Relaxed point defects in ZnTiN2 (Pna21)

Each is one defect in a periodic cell, named by the atoms that it adds and removes. Nearby atoms may have rearranged, and its site needn't be the most stable one. Unless it was free, the lattice is the bulk crystal's, which may come from another functional.

Mg in place of one Ti atom (MgN32Ti15Zn16), loosely relaxed in r2SCAN:
64
Lattice="-5.6532 -6.5248 5.1886 5.6532 -6.5248 5.1886 -5.6532 6.5248 5.1886" pbc="T T T"
Zn -0.489 -0.771 2.605
N 0.366 -2.519 3.233
N -2.387 2.401 3.194
N -2.42 -0.73 3.254
Mg -4.904 -2.459 4.924
Zn -4.993 -5.943 5.065
Zn -4.954 1.076 5.101
Zn 0.515 -5.713 5.179
Zn -2.299 -4.066 5.186
Zn 3.318 -4.022 5.196
Ti 0.383 -2.454 5.168
Ti -2.314 -0.799 5.198
Zn -2.335 2.466 5.205
Ti -5.187 4.089 5.21
N -0.46 -0.834 5.733
N -3.122 -2.358 5.767
N -6.064 2.502 5.85
N -6.129 5.679 5.756
N -3.213 -5.758 5.856
N 2.456 -5.738 5.856
N -0.392 -4.054 5.889
N -3.224 0.765 5.916
N -6.463 -1.719 5.992
N -6.358 -3.208 6.115
Zn 2.414 -8.967 7.716
Zn -3.332 -8.985 7.792
Zn -0.521 -7.353 7.786
Ti -3.304 -5.707 7.789
Ti 2.358 -5.697 7.779
Ti -0.483 -4.092 7.795
Zn -3.303 -2.435 7.759
Zn -6.134 -0.86 7.82
Zn -0.484 -0.802 7.753
Ti -3.297 0.831 7.829
Ti -6.13 2.421 7.779
Ti -6.154 -3.928 7.897
N 0.445 -9.066 8.144
N -5.163 -5.588 8.251
N -2.323 -4.149 8.328
N -5.174 0.842 8.321
N -7.963 2.378 8.331
N 0.488 -5.686 8.364
N -2.32 2.407 8.36
N -2.439 -7.292 8.463
N 0.371 -2.51 8.486
N -8.108 -0.758 8.486
N -2.393 -0.724 8.468
N -5.174 -2.469 8.602
Zn -5.107 -5.718 10.319
Zn -2.337 -4.107 10.347
Ti -2.407 -7.486 10.403
Ti -7.982 -0.822 10.396
Ti -2.323 -0.791 10.375
Ti -5.134 -2.427 10.519
N -3.484 -8.938 10.936
N -8.995 -2.378 10.94
N -3.233 -2.384 10.888
N -6.149 -0.835 10.93
N -6.055 -4.058 10.966
N -3.172 -5.816 11.053
Ti -6.129 -4.081 12.898
Zn -3.357 -8.975 12.977
Ti -3.28 -5.709 12.963
N -5.138 -5.631 13.525

Mg in place of one Ti atom (MgN32Ti15Zn16, charge +2, atomic moments summing to 1.4 μB), loosely relaxed in r2SCAN:
64
Lattice="-5.6532 -6.5248 5.1886 5.6532 -6.5248 5.1886 -5.6532 6.5248 5.1886" pbc="T T T"
Zn -0.494 -0.778 2.592
N 0.381 -2.51 3.229
N -2.397 2.41 3.176
N -2.425 -0.735 3.256
Mg -4.877 -2.617 4.771
Zn -4.992 -5.963 5.03
Zn 3.156 -4.04 5.129
Zn -4.957 1.107 5.081
Zn 0.509 -5.67 5.191
Zn -2.289 -4.067 5.193
Ti 0.385 -2.441 5.159
Ti -2.348 -0.827 5.196
Zn -2.458 2.475 5.22
Ti -5.196 4.099 5.216
N -3.19 -2.382 5.742
N -0.491 -0.856 5.746
N 2.447 -5.735 5.846
N -6.127 5.696 5.753
N -3.23 -5.755 5.851
N -0.39 -4.024 5.887
N -3.239 0.754 5.902
N -6.067 2.508 5.851
N -6.413 -1.867 6.047
N -6.363 -3.153 6.21
Zn 2.458 -8.963 7.689
Zn -3.311 -2.439 7.733
Zn -3.32 -8.962 7.792
Zn -0.517 -7.337 7.777
Ti -3.285 -5.704 7.786
Ti 2.364 -5.706 7.77
Ti -0.475 -4.083 7.794
Zn -0.497 -0.82 7.762
Ti -3.293 0.829 7.81
Ti -6.128 2.436 7.777
N 0.42 -9.109 7.981
Zn -6.108 -0.829 8.052
N -5.133 -5.632 8.299
N -2.319 -4.151 8.315
N -5.153 0.876 8.331
N -7.968 2.384 8.333
N -2.275 2.416 8.331
N 0.492 -5.691 8.353
N -8.086 -0.754 8.449
N -2.404 -0.724 8.443
N -2.409 -7.289 8.511
Ti -6.132 -4.022 8.455
N 0.38 -2.504 8.491
N -5.124 -2.431 8.66
Zn -2.323 -4.09 10.326
Ti -2.4 -7.449 10.41
Zn -5.072 -5.813 10.367
Ti -7.995 -0.806 10.382
Ti -2.305 -0.773 10.35
Ti -5.09 -2.35 10.585
N -6.077 -4.053 10.705
N -3.452 -8.906 10.928
N -8.999 -2.35 10.949
N -3.191 -2.367 10.882
N -6.169 -0.786 10.923
N -3.161 -5.811 11.043
Ti -6.156 -4.128 12.735
Zn -3.368 -8.968 12.98
Ti -3.275 -5.693 12.961
N -5.151 -5.599 13.491

Mg in place of one Ti atom (MgN32Ti15Zn16, charge +4), loosely relaxed in r2SCAN:
64
Lattice="-5.6532 -6.5248 5.1886 5.6532 -6.5248 5.1886 -5.6532 6.5248 5.1886" pbc="T T T"
Zn -0.507 -0.795 2.631
N -2.391 2.422 3.15
N 0.354 -2.53 3.295
N -2.426 -0.722 3.312
Mg -4.398 -3.499 4.267
Zn 2.992 -4.081 5.04
Zn -5.052 -6.085 5.128
Zn -5.077 0.971 5.145
Zn 0.521 -5.656 5.24
Ti 0.454 -2.421 5.211
Ti -2.397 -0.881 5.23
Zn -2.583 2.445 5.208
Ti -5.231 4.047 5.249
Zn -2.184 -4.102 5.346
N -5.509 -2.195 5.553
N -3.394 -2.445 5.722
N -5.933 -1.138 5.73
N -0.532 -0.903 5.809
N -6.193 5.613 5.803
N 2.443 -5.755 5.866
N -3.271 -5.739 5.862
N -0.334 -3.989 5.928
N -3.286 0.696 5.874
N -6.106 2.465 5.917
Zn 2.537 -8.847 7.587
N 0.395 -9.153 7.772
Zn -3.368 -8.953 7.799
Zn -0.489 -7.344 7.771
Ti -3.302 -5.695 7.802
Ti 2.358 -5.697 7.795
Ti -0.467 -4.079 7.844
Zn -3.408 -2.48 7.76
Zn -0.535 -0.837 7.82
Ti -3.361 0.818 7.785
Ti -6.203 2.441 7.843
N -5.126 -5.69 8.34
N -2.327 -4.139 8.312
N -2.348 2.408 8.298
N 0.484 -5.693 8.369
Zn -6.129 -0.815 8.362
N -2.463 -0.734 8.403
N -5.195 0.905 8.375
N -8.104 2.438 8.424
N -2.401 -7.288 8.502
N 0.386 -2.498 8.522
N -8.12 -0.734 8.479
Ti -6.165 -4.125 8.689
N -5.226 -2.515 8.659
Zn -2.334 -4.097 10.322
Ti -2.333 -0.776 10.312
Ti -2.379 -7.372 10.375
Zn -5.087 -5.903 10.393
Ti -8.051 -0.816 10.418
N -6.137 -4.12 10.7
Ti -5.122 -2.363 10.684
N -3.218 -2.368 10.825
N -3.31 -8.893 10.941
N -6.199 -0.774 10.873
N -9.036 -2.365 10.973
N -3.197 -5.807 11.053
Ti -6.256 -4.174 12.679
Zn -3.349 -8.96 12.989
Ti -3.303 -5.695 12.976
N -5.147 -5.459 13.644

Mg in place of one Ti atom (MgN32Ti15Zn16, charge +1, atomic moments summing to 0.7 μB), loosely relaxed in r2SCAN:
64
Lattice="-5.6532 -6.5248 5.1886 5.6532 -6.5248 5.1886 -5.6532 6.5248 5.1886" pbc="T T T"
Zn -0.495 -0.774 2.599
N 0.369 -2.514 3.226
N -2.388 2.411 3.182
N -2.425 -0.729 3.252
Mg -4.901 -2.535 4.896
Zn -4.978 -5.987 5.036
Zn -4.939 1.112 5.086
Zn 0.513 -5.697 5.187
Zn -2.293 -4.067 5.182
Zn 3.27 -4.022 5.168
Ti 0.378 -2.448 5.158
Ti -2.331 -0.812 5.194
Zn -2.364 2.469 5.212
Ti -5.19 4.09 5.212
N -0.476 -0.84 5.731
N -3.216 -5.757 5.849
N -3.154 -2.371 5.763
N -6.067 2.504 5.848
N -6.13 5.68 5.757
N 2.456 -5.731 5.852
N -0.393 -4.041 5.887
N -3.225 0.761 5.907
N -6.467 -1.786 6.074
N -6.422 -3.171 6.197
Zn 2.419 -8.968 7.715
Zn -0.492 -0.809 7.749
Zn -3.336 -8.986 7.78
Zn -0.51 -7.354 7.788
Ti -3.295 -5.702 7.78
Ti 2.359 -5.7 7.772
Ti -0.481 -4.088 7.792
Zn -3.293 -2.433 7.756
Ti -3.293 0.83 7.822
Ti -6.13 2.426 7.776
Zn -6.101 -0.841 7.882
N 0.431 -9.083 8.128
Ti -6.137 -3.958 8.067
N -5.151 -5.598 8.265
N -2.322 -4.153 8.323
N -5.161 0.859 8.332
N -7.965 2.378 8.328
N -2.304 2.411 8.345
N 0.488 -5.687 8.36
N -2.433 -7.296 8.47
N 0.372 -2.506 8.486
N -8.087 -0.757 8.466
N -2.394 -0.723 8.463
N -5.144 -2.451 8.618
Zn -5.097 -5.746 10.341
Zn -2.334 -4.1 10.341
Ti -2.419 -7.47 10.375
Ti -7.977 -0.818 10.385
Ti -2.32 -0.787 10.372
Ti -5.119 -2.404 10.53
N -3.479 -8.915 10.928
N -6.055 -4.052 10.89
N -8.992 -2.368 10.933
N -3.223 -2.381 10.894
N -6.154 -0.82 10.94
N -3.165 -5.823 11.041
Ti -6.134 -4.095 12.846
Zn -3.368 -8.963 12.981
Ti -3.273 -5.707 12.956
N -5.138 -5.625 13.509

Mg in place of one Ti atom (MgN32Ti15Zn16, charge +3, atomic moments summing to 0.7 μB), loosely relaxed in r2SCAN:
64
Lattice="-5.6532 -6.5248 5.1886 5.6532 -6.5248 5.1886 -5.6532 6.5248 5.1886" pbc="T T T"
Zn -0.497 -0.776 2.625
N -2.371 2.445 3.157
N 0.353 -2.523 3.259
N -2.418 -0.7 3.289
Mg -4.444 -3.288 4.402
Zn -5.019 -6.04 5.107
Zn 3.109 -4.008 5.088
Zn -5.038 1.022 5.115
Zn 0.564 -5.652 5.228
Ti 0.411 -2.419 5.19
Ti -2.394 -0.864 5.229
Zn -2.559 2.464 5.22
Ti -5.216 4.073 5.248
Zn -2.148 -4.081 5.316
N -3.215 -2.439 5.724
N -3.238 -5.731 5.849
N -0.515 -0.877 5.798
N -6.161 5.653 5.792
N 2.484 -5.709 5.856
N -0.302 -4.014 5.942
N -3.29 0.736 5.9
N -6.101 2.481 5.888
Zn 2.546 -8.851 7.602
Zn -3.381 -2.45 7.711
N 0.415 -9.137 7.79
Zn -3.355 -8.943 7.801
Zn -0.489 -7.34 7.797
Ti -3.288 -5.679 7.788
Ti 2.379 -5.677 7.784
Ti -0.454 -4.076 7.845
Zn -0.522 -0.829 7.801
Ti -3.343 0.84 7.796
Ti -6.189 2.443 7.815
N -5.111 -5.669 8.341
N -2.313 -4.134 8.315
Zn -6.103 -0.822 8.317
N -2.33 2.43 8.302
N 0.501 -5.694 8.366
N -2.44 -0.714 8.417
N -5.189 0.906 8.367
N -8.069 2.453 8.408
N -2.404 -7.269 8.497
N 0.394 -2.487 8.527
N -8.091 -0.725 8.467
Ti -6.141 -4.103 8.694
N -5.184 -2.501 8.667
Zn -2.342 -4.07 10.316
Ti -2.308 -0.745 10.319
Ti -2.443 -7.361 10.386
Zn -5.08 -5.873 10.405
Ti -8.021 -0.801 10.406
N -6.123 -4.095 10.707
Ti -5.099 -2.342 10.693
N -0.536 -9.433 10.781
N -3.2 -2.336 10.835
N -3.409 -8.86 10.944
N -0.62 -8.26 10.904
N -6.172 -0.762 10.884
N -9.019 -2.342 10.967
N -3.197 -5.759 11.081
Ti -6.235 -4.163 12.695
Zn -3.348 -8.945 12.988
Ti -3.297 -5.666 12.997
N -5.151 -5.483 13.614

Sc in place of one Ti atom (N32ScTi15Zn16, charge +3, atomic moments summing to 1.4 μB), loosely relaxed in r2SCAN:
64
Lattice="-5.6532 -6.5248 5.1886 5.6532 -6.5248 5.1886 -5.6532 6.5248 5.1886" pbc="T T T"
Zn -0.495 -0.77 2.618
N 0.372 -2.504 3.247
N -2.405 2.431 3.158
N -2.419 -0.706 3.281
Sc -4.71 -3.23 4.676
Zn -5.02 -6.086 5.072
Zn 3.154 -4.044 5.121
Zn -4.973 1.094 5.093
Zn 0.527 -5.661 5.203
Zn -2.15 -4.087 5.245
Ti 0.417 -2.401 5.171
Ti -2.36 -0.817 5.204
Zn -2.486 2.492 5.194
Ti -5.204 4.078 5.232
N -3.208 -2.417 5.723
N -3.261 -5.699 5.838
N 2.45 -5.734 5.848
N -0.5 -0.828 5.766
N -6.169 5.64 5.789
N -0.32 -3.995 5.916
N -6.335 -2.029 5.877
N -3.243 0.763 5.897
N -6.083 2.496 5.871
N -6.325 -3.277 6.178
Zn 2.47 -8.883 7.648
Zn -3.331 -2.421 7.737
Zn -3.332 -8.939 7.797
Zn -0.5 -7.326 7.796
Ti -3.284 -5.683 7.793
Ti 2.358 -5.687 7.772
Ti -0.467 -4.057 7.821
Zn -0.51 -0.792 7.779
Ti -3.319 0.852 7.805
Ti -6.166 2.461 7.798
N 0.407 -9.114 7.937
Zn -6.12 -0.797 8.129
N -5.126 -5.63 8.303
N -2.322 -4.125 8.313
N -5.175 0.913 8.342
N -2.293 2.434 8.313
N 0.489 -5.672 8.361
Ti -6.14 -4.021 8.448
N -2.419 -0.704 8.423
N -8.036 2.439 8.381
N -2.405 -7.27 8.509
N 0.383 -2.468 8.504
N -8.096 -0.725 8.457
N -5.147 -2.412 8.638
Zn -2.333 -4.089 10.328
Ti -2.325 -0.771 10.334
Ti -2.341 -7.444 10.402
Zn -5.049 -5.807 10.358
Ti -8.011 -0.78 10.394
Ti -5.109 -2.334 10.566
N -6.093 -4.044 10.655
N -3.415 -8.875 10.924
N -3.213 -2.361 10.864
N -6.186 -0.766 10.919
N -9.005 -2.329 10.953
N -3.15 -5.812 11.062
Ti -6.21 -4.121 12.661
Zn -3.364 -8.944 12.976
Ti -3.288 -5.665 12.969
N -5.153 -5.458 13.594

Sc in place of one Ti atom (N32ScTi15Zn16, charge +2, atomic moments summing to 0.7 μB), loosely relaxed in r2SCAN:
64
Lattice="-5.6532 -6.5248 5.1886 5.6532 -6.5248 5.1886 -5.6532 6.5248 5.1886" pbc="T T T"
Zn -0.493 -0.773 2.611
N 0.382 -2.507 3.247
N -2.431 2.404 3.184
N -2.424 -0.728 3.274
Sc -4.885 -2.917 4.794
Zn -4.999 -6.025 5.065
Zn -4.953 1.102 5.09
Zn 0.506 -5.687 5.175
Zn -2.224 -4.08 5.206
Zn 3.194 -4.048 5.155
Ti 0.415 -2.421 5.171
Ti -2.336 -0.809 5.203
Zn -2.429 2.482 5.206
Ti -5.195 4.089 5.22
N 2.442 -5.741 5.849
N -3.189 -2.389 5.75
N -0.481 -0.835 5.752
N -6.15 5.663 5.773
N -3.234 -5.73 5.856
N -0.358 -4.012 5.892
N -3.23 0.759 5.907
N -6.068 2.504 5.86
N -6.328 -1.884 5.998
N -6.318 -3.215 6.303
Zn 2.458 -8.933 7.664
Zn -3.322 -8.949 7.797
Zn -0.524 -7.329 7.779
Ti -3.29 -5.7 7.802
Ti 2.344 -5.708 7.773
Ti -0.479 -4.07 7.802
Zn -3.32 -2.424 7.763
Zn -0.496 -0.788 7.772
Ti -3.307 0.844 7.818
Ti -6.138 2.445 7.787
Zn -6.131 -0.832 7.9
N 0.417 -9.102 7.962
Ti -6.164 -3.977 8.239
N -5.144 -5.611 8.282
N -2.324 -4.137 8.318
N -5.175 0.872 8.32
N -7.988 2.408 8.346
N -2.286 2.427 8.342
N 0.479 -5.68 8.362
N -2.407 -0.71 8.438
N -2.412 -7.281 8.521
N 0.371 -2.485 8.492
N -8.101 -0.735 8.462
N -5.158 -2.409 8.629
Zn -5.071 -5.771 10.334
Zn -2.328 -4.102 10.335
Ti -2.323 -0.783 10.349
Ti -2.337 -7.467 10.429
Ti -7.992 -0.795 10.386
Ti -5.12 -2.365 10.541
N -6.082 -4.049 10.745
N -3.419 -8.903 10.938
N -3.214 -2.375 10.866
N -8.998 -2.344 10.949
N -6.173 -0.788 10.932
N -3.152 -5.826 11.053
Ti -6.18 -4.119 12.706
Zn -3.368 -8.955 12.989
Ti -3.283 -5.683 12.964
N -5.153 -5.532 13.554

Sc in place of one Ti atom (N80ScTi39Zn40, charge -1), relaxed in r2SCAN:
160
Lattice="0 13.0496 0 5.6532 6.5248 -10.3773 -11.3064 6.5248 -5.1886" pbc="T T T"
Zn -3.312 10.597 -12.976
Zn -6.137 12.241 -12.979
Zn -0.487 12.245 -12.971
Ti -3.293 13.869 -12.973
Ti -6.143 15.459 -12.958
Ti -0.468 15.493 -12.964
Zn -3.292 17.129 -12.982
Zn -6.165 18.776 -12.991
Zn -0.48 18.771 -12.969
Ti -3.301 20.4 -12.971
Ti -6.125 22.02 -12.97
Ti -0.473 22.02 -12.967
N -5.129 13.903 -12.407
N 0.502 13.928 -12.417
N -2.315 15.429 -12.412
N -5.15 20.458 -12.419
N 0.504 20.46 -12.414
N -2.322 21.966 -12.42
N -5.246 10.541 -12.299
N 0.4 10.542 -12.3
N -2.419 12.295 -12.3
N -5.244 17.071 -12.338
N 0.407 17.067 -12.291
N -2.41 18.839 -12.287
Zn -2.34 8.982 -10.379
Zn 3.315 8.973 -10.369
Ti -5.178 10.609 -10.374
Ti 0.469 10.609 -10.371
Ti -8.002 12.23 -10.378
Ti -2.354 12.23 -10.374
Ti 3.269 12.259 -10.377
Zn -5.157 13.858 -10.38
Zn 0.47 13.871 -10.375
Zn -7.998 15.497 -10.377
Zn -2.341 15.508 -10.377
Zn 3.312 15.508 -10.372
Ti -5.183 17.137 -10.411
Ti 0.468 17.136 -10.365
Ti -8.012 18.753 -10.372
Ti -2.356 18.76 -10.37
Ti 3.295 18.753 -10.371
Zn -5.163 20.384 -10.384
Zn 0.481 20.386 -10.373
Zn -7.983 22.021 -10.386
N -3.329 10.667 -9.823
N 2.308 10.662 -9.825
N -6.151 12.172 -9.828
N -0.509 12.177 -9.824
N 5.054 12.28 -9.811
N -3.34 17.192 -9.837
N 2.316 17.191 -9.822
N -6.156 18.697 -9.838
N -0.509 18.701 -9.82
N 5.145 18.685 -9.829
N 2.405 7.265 -9.705
N -6.053 9.036 -9.707
N -0.411 9.036 -9.702
N -3.225 13.803 -9.702
N 2.385 13.832 -9.698
N -6.056 15.565 -9.723
N -0.414 15.571 -9.691
N 5.246 15.578 -9.705
N -3.232 20.333 -9.702
N 5.19 8.932 -9.642
Ti -3.302 7.349 -7.778
Ti 2.343 7.341 -7.779
Ti -6.121 8.968 -7.781
Ti -0.478 8.969 -7.776
Zn -8.979 10.596 -7.807
Zn -3.315 10.602 -7.78
Zn 2.333 10.592 -7.788
Zn -6.143 12.237 -7.786
Zn -0.493 12.241 -7.783
Ti -8.951 13.864 -7.778
Ti -3.299 13.872 -7.779
Ti 2.346 13.876 -7.779
Ti -6.125 15.493 -7.795
Ti -0.476 15.5 -7.763
Zn -8.965 17.117 -7.784
Zn -3.33 17.124 -7.796
Zn 2.339 17.125 -7.779
Zn -6.143 18.762 -7.797
Zn -0.495 18.765 -7.777
Ti -8.947 20.397 -7.777
N -5.152 7.397 -7.235
N 0.493 7.403 -7.232
N -7.966 8.913 -7.238
N -2.327 8.915 -7.229
N 3.301 8.902 -7.219
N -5.15 13.93 -7.239
N 0.496 13.927 -7.238
N -7.969 15.432 -7.236
N -2.335 15.444 -7.24
N 3.332 15.438 -7.236
N 3.236 5.775 -7.115
N -5.246 10.54 -7.109
N 0.396 10.541 -7.107
N -8.075 12.292 -7.127
N -2.424 12.301 -7.105
N 3.208 12.297 -7.101
N -5.257 17.064 -7.114
N 0.405 17.071 -7.103
N -8.072 18.818 -7.115
N -2.434 18.821 -7.12
Ti 0.472 4.084 -5.167
Ti -2.362 5.708 -5.191
Zn -10.828 7.331 -5.19
Zn -5.16 7.332 -5.193
Zn 0.49 7.337 -5.192
Zn -7.964 8.987 -5.191
Zn -2.336 8.985 -5.187
Sc -10.823 10.613 -5.18
Ti -5.168 10.61 -5.18
Ti 0.471 10.607 -5.181
Ti -7.969 12.239 -5.185
Ti -2.352 12.236 -5.178
Zn 0.496 13.846 -5.201
Zn -10.832 13.864 -5.187
Zn -5.155 13.869 -5.193
Zn -7.992 15.499 -5.193
Zn -2.35 15.51 -5.199
Ti -10.83 17.135 -5.189
Ti -5.185 17.134 -5.187
Ti -8.004 18.756 -5.188
N 2.338 4.135 -4.667
N -0.516 5.661 -4.666
N -6.154 5.651 -4.638
N -8.835 10.687 -4.612
N -3.32 10.669 -4.631
N 2.32 10.661 -4.634
N -6.11 12.185 -4.63
N -0.503 12.171 -4.634
N -0.414 15.543 -4.575
N -8.978 17.19 -4.639
N -3.338 17.192 -4.639
N -8.874 7.28 -4.524
N -3.229 7.284 -4.526
N 2.419 7.271 -4.516
N -6.028 9.029 -4.51
N -0.404 9.034 -4.516
N -8.89 13.808 -4.512
N -3.226 13.809 -4.514
N 2.424 13.804 -4.518
N -6.057 15.563 -4.518
Ti -0.479 2.431 -2.637
Zn -3.316 4.076 -2.59
Zn -0.501 5.712 -2.615
Ti -3.303 7.356 -2.598
Ti -0.47 8.965 -2.589
Zn -3.311 10.6 -2.587
Zn -0.48 12.246 -2.589
Ti -3.298 13.878 -2.584
N 0.386 3.992 -2.076
N -2.332 2.392 -2.044
N 0.504 7.4 -2.049
N -2.319 8.916 -2.039
N 0.518 13.925 -2.047
N -2.434 5.789 -1.944
N 0.407 10.538 -1.928
N -2.418 12.302 -1.921

Sc in place of one Ti atom (N80ScTi39Zn40, charge +1), loosely relaxed in r2SCAN:
160
Lattice="0 13.0496 0 5.6532 6.5248 -10.3773 -11.3064 6.5248 -5.1886" pbc="T T T"
Zn -3.329 10.599 -12.975
Zn -0.516 12.26 -12.969
Ti -3.321 13.914 -12.975
Ti -0.495 22.007 -12.973
Zn -6.139 12.273 -12.95
Ti -0.448 15.487 -12.937
Ti -6.17 15.639 -12.872
Zn -3.282 17.129 -12.945
Zn -6.152 18.716 -12.899
Zn -0.461 18.762 -12.944
Ti -3.302 20.373 -12.933
Ti -6.133 22.001 -12.947
N -5.19 14.01 -12.499
N 0.517 13.911 -12.39
N -2.304 15.431 -12.397
N -5.175 20.411 -12.434
N 0.504 20.467 -12.398
N -2.35 21.959 -12.425
N -5.265 10.541 -12.311
N 0.353 10.541 -12.326
N -2.467 12.322 -12.331
N 0.425 17.058 -12.271
N -2.39 18.833 -12.264
N -5.183 17.094 -12.168
Zn -2.377 8.979 -10.383
Zn 3.251 9.04 -10.398
Ti -5.188 10.612 -10.381
Ti 0.34 10.611 -10.396
Ti -7.992 12.247 -10.406
Ti -2.398 12.253 -10.398
Zn -5.183 13.886 -10.412
Zn -2.319 15.508 -10.355
Zn 3.293 15.48 -10.363
Zn -5.168 20.37 -10.375
Zn 0.487 20.405 -10.357
Zn -7.97 22.002 -10.398
Ti 3.206 12.092 -10.344
Zn 0.501 13.859 -10.347
Zn -8.012 15.511 -10.327
Ti -5.16 17.147 -10.265
Ti 0.487 17.136 -10.344
Ti -8.02 18.747 -10.336
Ti -2.334 18.761 -10.34
Ti 3.289 18.778 -10.349
N -3.346 10.676 -9.829
N 2.133 10.65 -9.799
N -6.148 12.19 -9.841
N -0.566 12.206 -9.828
N -3.298 17.194 -9.789
N 2.343 17.195 -9.807
N -6.174 18.713 -9.781
N -0.479 18.707 -9.804
N 5.151 18.718 -9.805
N 2.445 7.329 -9.695
N -6.046 9.032 -9.714
N -0.466 9.026 -9.696
N 2.467 13.749 -9.688
N -3.264 13.818 -9.724
N -6.071 15.555 -9.68
N -0.384 15.563 -9.672
N 5.234 15.554 -9.694
N -3.243 20.329 -9.704
N 4.848 11.345 -9.562
N 4.943 9.837 -9.509
Zn -8.871 10.597 -7.925
Ti -3.305 7.349 -7.778
Ti 2.351 7.387 -7.766
Ti -6.105 8.969 -7.784
Ti -0.497 8.969 -7.77
Zn -3.311 10.602 -7.782
Zn 2.272 10.611 -7.751
Zn -6.122 12.234 -7.792
Zn -0.521 12.239 -7.788
Ti -8.951 13.829 -7.777
Ti 2.357 13.847 -7.768
Ti -3.312 13.873 -7.792
Ti -6.144 15.481 -7.759
Zn -8.981 17.116 -7.751
Zn -3.31 17.126 -7.761
Zn 2.336 17.127 -7.759
Zn -0.476 18.761 -7.761
Ti -8.942 20.413 -7.778
Ti -0.465 15.495 -7.742
Zn -6.151 18.777 -7.749
N -5.148 7.403 -7.215
N 0.502 7.414 -7.23
N -7.958 8.922 -7.233
N -2.337 8.911 -7.212
N 3.289 8.957 -7.166
N -5.154 13.925 -7.225
N 0.507 13.903 -7.247
N -8.007 15.408 -7.216
N -2.334 15.43 -7.246
N 3.33 15.426 -7.242
N 3.231 5.804 -7.137
N -5.24 10.537 -7.103
N 0.354 10.544 -7.079
N -8.064 12.27 -7.1
N -2.44 12.307 -7.101
N 3.206 12.281 -7.065
N -5.262 17.059 -7.112
N 0.41 17.069 -7.074
N -8.094 18.832 -7.089
N -2.424 18.833 -7.117
Sc -10.538 10.636 -5.494
Zn -10.656 7.078 -5.312
Zn -10.592 14.158 -5.261
Ti -2.365 5.702 -5.195
Zn -5.133 7.325 -5.176
Zn 0.489 7.337 -5.2
Zn -7.881 8.985 -5.189
Zn -2.333 8.962 -5.17
Ti -5.136 10.593 -5.171
Ti 0.458 10.598 -5.158
Ti -7.881 12.238 -5.16
Ti -2.352 12.233 -5.177
Zn 0.499 13.816 -5.221
Zn -5.132 13.872 -5.186
Zn -7.964 15.518 -5.184
Zn -2.376 15.488 -5.219
Ti -10.849 17.138 -5.159
Ti -5.182 17.13 -5.185
Ti -7.99 18.761 -5.171
Ti 0.475 4.076 -5.135
N 2.375 4.135 -4.732
N -0.521 5.669 -4.677
N -6.154 5.653 -4.634
N -8.733 10.688 -4.568
N -3.296 10.657 -4.617
N 2.302 10.666 -4.594
N -6.051 12.18 -4.604
N -0.506 12.165 -4.612
N -0.435 15.503 -4.64
N -8.995 17.199 -4.644
N -3.339 17.178 -4.643
N -8.87 7.322 -4.537
N -3.22 7.264 -4.486
N 2.411 7.265 -4.501
N -5.99 9.016 -4.481
N -0.406 9.018 -4.476
N -8.85 13.788 -4.486
N -3.223 13.798 -4.488
N 2.416 13.81 -4.501
N -6.057 15.556 -4.523
Ti -0.507 2.42 -2.724
Zn -0.551 5.709 -2.655
Zn -3.357 4.064 -2.603
Ti -3.293 7.317 -2.56
Ti -0.482 8.947 -2.564
Zn -3.302 10.593 -2.575
Zn -0.513 12.235 -2.589
Ti -3.304 13.882 -2.566
N 0.435 3.98 -2.323
N -2.328 2.41 -2.04
N 0.485 7.339 -1.995
N -2.32 8.894 -2.023
N 0.498 13.957 -2.032
N -2.428 5.729 -1.893
N 0.386 10.53 -1.887
N -2.427 12.306 -1.89
